Relaxed structures: Pm-3n Nb3Ge(100) on Cmcm Ca3VN3(100)

2 cells of Nb3Ge(100) on 1 of Ca3VN3(100), with [010] along [001]; the film is strained by +0.5% and −1.7% in the plane and +0.6% along its normal. The learned potential PET-MAD placed the film on the substrate, for up to three pairs of terminations. DFT then relaxed up to 6 Å on each side of the interface, with the rest of the substrate held and the rest of the film rigid, and the same atoms of each slab alone.

The interface (36 Ca, 10 Ge, 36 N, 30 Nb and 12 V atoms), relaxed in r2SCAN+rVV10:
124
Lattice="5.0464 0 0 0 10.3174 0 0 0 51.2" pbc="T T F"
Ca 3.779 1.052 6.884
Ca 1.253 9.262 6.887
N 1.248 1.168 7.17
N 3.774 9.152 7.176
V 1.262 2.07 8.702
V 3.784 8.243 8.703
N 1.251 3.869 8.793
Ca 3.778 4.103 8.8
Ca 1.256 6.209 8.791
N 3.774 6.444 8.787
N 1.257 1.303 10.346
N 3.781 9.006 10.35
Ca 3.783 1.162 10.508
Ca 1.259 9.144 10.509
Ca 1.256 3.953 11.155
Ca 3.779 6.368 11.154
N 3.777 3.891 11.301
N 1.251 6.432 11.299
Ca 1.262 1.119 12.926
N 3.785 1.311 12.926
V 3.785 3.124 12.926
V 1.262 7.194 12.926
N 1.262 9.007 12.926
Ca 3.785 9.199 12.926
N 3.785 3.875 14.569
N 1.262 6.442 14.569
Ca 1.262 3.966 14.741
Ca 3.785 6.351 14.741
Ca 3.785 1.192 15.358
Ca 1.262 9.125 15.358
N 1.262 1.284 15.53
N 3.785 9.034 15.53
V 1.262 2.035 17.173
N 1.262 3.848 17.173
Ca 3.785 4.04 17.173
Ca 1.262 6.277 17.173
N 3.785 6.47 17.173
V 3.785 8.282 17.173
N 1.262 1.284 18.817
N 3.785 9.034 18.817
Ca 3.785 1.192 18.989
Ca 1.262 9.125 18.989
Ca 1.262 3.966 19.606
Ca 3.785 6.351 19.606
N 3.785 3.875 19.778
N 1.262 6.442 19.778
Ca 1.262 1.119 21.421
N 3.785 1.311 21.421
V 3.785 3.124 21.421
V 1.262 7.194 21.421
N 1.262 9.007 21.421
Ca 3.785 9.199 21.421
N 3.785 3.875 23.064
N 1.262 6.442 23.064
Ca 1.262 3.966 23.237
Ca 3.785 6.351 23.237
Ca 3.785 1.192 23.853
Ca 1.262 9.125 23.853
N 1.262 1.284 24.026
N 3.785 9.034 24.026
V 1.262 2.035 25.669
N 1.262 3.848 25.669
Ca 3.785 4.04 25.669
Ca 1.262 6.277 25.669
N 3.785 6.47 25.669
V 3.785 8.282 25.669
N 1.267 1.268 27.268
N 3.796 9.011 27.344
Ca 3.791 1.182 27.47
Ca 1.274 9.217 27.602
Ca 1.221 3.83 28.024
N 3.756 3.838 28.096
Ca 3.782 6.366 28.188
N 1.258 6.423 28.527
V 3.676 3.178 29.738
N 3.863 1.427 29.86
Ca 3.829 9.429 30.018
V 1.297 7.312 30.083
N 1.324 9.115 30.225
Ca 1.239 1.194 30.58
N 3.577 4.335 31.156
Ca 0.955 4.526 31.223
N 1.343 6.723 31.863
Ca 3.834 6.651 31.928
Nb 1.545 8.783 32.459
Nb 3.148 3.421 32.854
Nb 3.957 0.41 33.929
Nb 1.51 5.915 33.925
Ge 0.444 3.097 34.178
Nb 1.494 0.506 34.317
Ge 0.049 8.234 34.478
Nb 4.036 5.432 34.581
Nb 2.629 8.237 35.274
Nb 2.86 2.962 35.472
Ge 2.778 0.428 36.81
Nb 0.249 1.778 36.765
Nb 0.272 4.314 36.814
Nb 0.219 6.938 36.842
Ge 2.716 5.666 36.908
Nb 0.231 9.523 36.851
Nb 2.752 8.237 38.038
Nb 2.777 3.048 38.073
Nb 1.497 0.471 39.386
Nb 4.02 0.472 39.387
Ge 0.235 3.051 39.387
Nb 1.497 5.63 39.386
Nb 4.02 5.63 39.387
Ge 0.235 8.21 39.387
Nb 2.758 3.049 40.705
Nb 2.758 8.208 40.705
Ge 2.758 0.469 41.888
Nb 0.237 4.34 41.949
Ge 2.758 5.628 41.888
Nb 0.237 9.499 41.949
Nb 0.236 1.764 41.95
Nb 0.236 6.923 41.95
Nb 2.76 3.051 43.393
Nb 2.76 8.21 43.393
Nb 1.552 0.474 44.38
Nb 3.97 0.469 44.383
Ge 0.236 3.057 44.388
Nb 1.552 5.633 44.38
Nb 3.97 5.628 44.383
Ge 0.236 8.216 44.388

The strained slab of Pm-3n Nb3Ge(100) alone (10 Ge and 30 Nb atoms), relaxed in r2SCAN+rVV10:
40
Lattice="5.0464 0 0 0 10.3174 0 0 0 25.6" pbc="T T F"
Nb 2.705 3.146 7.136
Nb 2.705 8.305 7.136
Ge 0.183 3.146 8.323
Ge 0.183 8.305 8.323
Nb 1.478 0.567 8.413
Nb 3.934 0.567 8.413
Nb 1.478 5.726 8.413
Nb 3.934 5.726 8.413
Nb 2.706 3.146 9.555
Nb 2.706 8.305 9.555
Ge 2.706 0.567 10.939
Nb 0.183 1.859 10.891
Nb 0.183 4.433 10.891
Ge 2.706 5.725 10.939
Nb 0.183 7.017 10.891
Nb 0.183 9.592 10.891
Nb 2.706 3.146 12.195
Nb 2.706 8.305 12.195
Nb 1.445 0.566 13.48
Nb 3.968 0.566 13.48
Ge 0.183 3.146 13.48
Nb 1.445 5.725 13.48
Nb 3.968 5.725 13.48
Ge 0.183 8.304 13.48
Nb 2.706 3.144 14.798
Nb 2.706 8.303 14.798
Ge 2.706 0.564 15.981
Nb 0.184 1.859 16.043
Nb 0.184 4.435 16.042
Ge 2.706 5.723 15.981
Nb 0.184 7.017 16.043
Nb 0.184 9.594 16.042
Nb 2.707 3.146 17.486
Nb 2.707 8.305 17.486
Nb 1.499 0.569 18.474
Nb 3.918 0.564 18.477
Ge 0.184 3.152 18.481
Nb 1.499 5.727 18.474
Nb 3.918 5.723 18.477
Ge 0.184 8.31 18.481

The interface (36 Ca, 10 Ge, 36 N, 30 Nb and 12 V atoms), relaxed in r2SCAN+rVV10:
124
Lattice="5.0464 0 0 0 10.3174 0 0 0 51.84" pbc="T T F"
Ca 3.779 1.052 6.653
Ca 1.253 9.262 6.657
N 1.248 1.168 6.939
N 3.774 9.152 6.945
V 1.262 2.07 8.471
V 3.784 8.243 8.472
N 1.251 3.869 8.562
Ca 3.778 4.103 8.57
Ca 1.256 6.209 8.56
N 3.774 6.444 8.556
N 1.257 1.303 10.115
N 3.781 9.006 10.119
Ca 3.783 1.162 10.277
Ca 1.259 9.144 10.279
Ca 1.256 3.953 10.924
Ca 3.779 6.368 10.923
N 3.777 3.891 11.07
N 1.251 6.432 11.068
Ca 1.262 1.119 12.695
N 3.785 1.311 12.695
V 3.785 3.124 12.695
V 1.262 7.194 12.695
N 1.262 9.007 12.695
Ca 3.785 9.199 12.695
N 3.785 3.875 14.338
N 1.262 6.442 14.338
Ca 1.262 3.966 14.51
Ca 3.785 6.351 14.51
Ca 3.785 1.192 15.127
Ca 1.262 9.125 15.127
N 1.262 1.284 15.299
N 3.785 9.034 15.299
V 1.262 2.035 16.943
N 1.262 3.848 16.943
Ca 3.785 4.04 16.943
Ca 1.262 6.277 16.943
N 3.785 6.47 16.943
V 3.785 8.282 16.943
N 1.262 1.284 18.586
N 3.785 9.034 18.586
Ca 3.785 1.192 18.758
Ca 1.262 9.125 18.758
Ca 1.262 3.966 19.375
Ca 3.785 6.351 19.375
N 3.785 3.875 19.547
N 1.262 6.442 19.547
Ca 1.262 1.119 21.19
N 3.785 1.311 21.19
V 3.785 3.124 21.19
V 1.262 7.194 21.19
N 1.262 9.007 21.19
Ca 3.785 9.199 21.19
N 3.785 3.875 22.834
N 1.262 6.442 22.834
Ca 1.262 3.966 23.006
Ca 3.785 6.351 23.006
Ca 3.785 1.192 23.623
Ca 1.262 9.125 23.623
N 1.262 1.284 23.795
N 3.785 9.034 23.795
V 1.262 2.035 25.438
N 1.262 3.848 25.438
Ca 3.785 4.04 25.438
Ca 1.262 6.277 25.438
N 3.785 6.47 25.438
V 3.785 8.282 25.438
N 1.26 1.338 27.11
N 3.783 9.04 27.05
Ca 3.784 1.137 27.305
Ca 1.26 9.164 27.509
Ca 1.262 3.936 27.726
N 3.785 3.934 27.756
Ca 3.784 6.465 28.279
N 1.261 6.696 28.777
V 3.785 3.407 29.431
Ca 1.26 1.405 29.723
N 3.778 1.594 29.684
N 1.255 9.441 30.009
V 1.26 7.698 30.247
N 3.779 4.815 30.483
Ca 3.783 9.817 30.605
Ca 1.261 4.757 30.795
Ca 3.783 6.611 31.856
N 1.259 6.865 31.964
Nb 1.26 8.122 33.673
Ge 3.783 9.442 33.831
Nb 1.26 0.519 33.868
Nb 1.26 3.005 33.93
Ge 3.783 4.296 33.894
Nb 1.26 5.613 33.881
Nb 3.783 1.723 34.848
Nb 3.783 6.893 34.962
Nb 2.523 9.491 36.314
Nb 5.042 9.49 36.314
Ge 1.259 1.731 36.396
Nb 2.524 4.291 36.377
Nb 5.041 4.29 36.377
Ge 1.259 6.89 36.366
Nb 3.782 1.718 37.614
Nb 3.783 6.892 37.608
Nb 1.26 0.441 38.91
Nb 1.259 3.015 38.909
Ge 3.782 4.307 38.91
Nb 1.26 5.6 38.91
Nb 1.259 8.174 38.909
Ge 3.782 9.465 38.91
Nb 3.785 1.727 40.211
Nb 3.785 6.886 40.211
Ge 1.262 1.726 41.419
Ge 1.262 6.884 41.419
Nb 0.004 4.305 41.507
Nb 2.516 4.305 41.505
Nb 0.004 9.464 41.507
Nb 2.516 9.464 41.505
Nb 3.787 1.725 42.869
Nb 3.787 6.884 42.869
Nb 1.257 0.484 43.996
Nb 1.258 2.968 44.003
Ge 3.778 4.303 44.046
Nb 1.257 5.642 43.996
Nb 1.258 8.127 44.003
Ge 3.778 9.461 44.046
Nb 3.775 1.718 45.272
Nb 3.775 6.877 45.272

The strained slab of Pm-3n Nb3Ge(100) alone (10 Ge and 30 Nb atoms), relaxed in r2SCAN+rVV10:
40
Lattice="5.0464 0 0 0 10.3174 0 0 0 25.6" pbc="T T F"
Nb 1.26 0.523 7.102
Nb 1.259 2.978 7.102
Ge 3.783 4.33 7.072
Nb 1.26 5.682 7.102
Nb 1.259 8.137 7.102
Ge 3.783 9.489 7.072
Nb 3.783 1.751 8.095
Nb 3.783 6.909 8.095
Ge 1.259 1.75 9.605
Nb 2.523 4.33 9.563
Nb 5.042 4.33 9.563
Ge 1.259 6.909 9.605
Nb 2.523 9.489 9.563
Nb 5.042 9.488 9.563
Nb 3.783 1.75 10.827
Nb 3.783 6.909 10.827
Nb 1.26 0.464 12.12
Nb 1.258 3.038 12.118
Ge 3.781 4.329 12.119
Nb 1.26 5.623 12.12
Nb 1.258 8.197 12.118
Ge 3.781 9.488 12.119
Nb 3.785 1.75 13.42
Nb 3.785 6.909 13.42
Ge 1.261 1.748 14.628
Ge 1.261 6.907 14.628
Nb 0.004 4.328 14.716
Nb 2.516 4.328 14.714
Nb 0.004 9.487 14.716
Nb 2.516 9.487 14.714
Nb 3.787 1.748 16.078
Nb 3.787 6.906 16.078
Nb 1.256 0.506 17.205
Nb 1.258 2.991 17.212
Nb 1.256 5.665 17.205
Nb 1.258 8.149 17.212
Ge 3.777 4.325 17.255
Ge 3.777 9.484 17.255
Nb 3.774 1.741 18.481
Nb 3.774 6.9 18.481
